Relaxed crystal structures

Na3Ti2Si2O8(PO4) (Cc), relaxed in HSE06:
{"group": "Cc", "cell": {"a": 15.207, "b": 8.797, "c": 8.836, "beta": 124.87}, "sites": [["Na", "4a", 0, 0.0681, 0], ["Na", "4a", 0.0871, 0.2727, 0.7861], ["Na", "4a", 0.3264, 0.1213, 1.0399], ["Ti", "4a", 0.223, 0.2469, 0.2301], ["Ti", "4a", 0.4318, 0.2393, 0.8503], ["Si", "4a", 0.1838, 0.1093, 0.5475], ["Si", "4a", 0.471, 0.106, 0.5314], ["P", "4a", 0.327, 0.4643, 1.0438], ["O", "4a", 0.0761, 0.3142, 1.0652], ["O", "4a", 0.0752, 0.1758, 0.5145], ["O", "4a", 0.1783, 0.0763, 1.0543], ["O", "4a", 0.1963, 0.142, 0.3781], ["O", "4a", 0.2459, 0.3607, 1.0424], ["O", "4a", 0.2689, 0.4316, 0.3746], ["O", "4a", 0.2871, 0.1775, 0.7367], ["O", "4a", 0.3694, 0.1804, 0.3441], ["O", "4a", 0.3901, 0.4386, 0.7194], ["O", "4a", 0.4107, 0.3657, 1.0432], ["O", "4a", 0.4558, 0.1443, 0.6971], ["O", "4a", 0.4742, 0.0774, 1.0264]]}
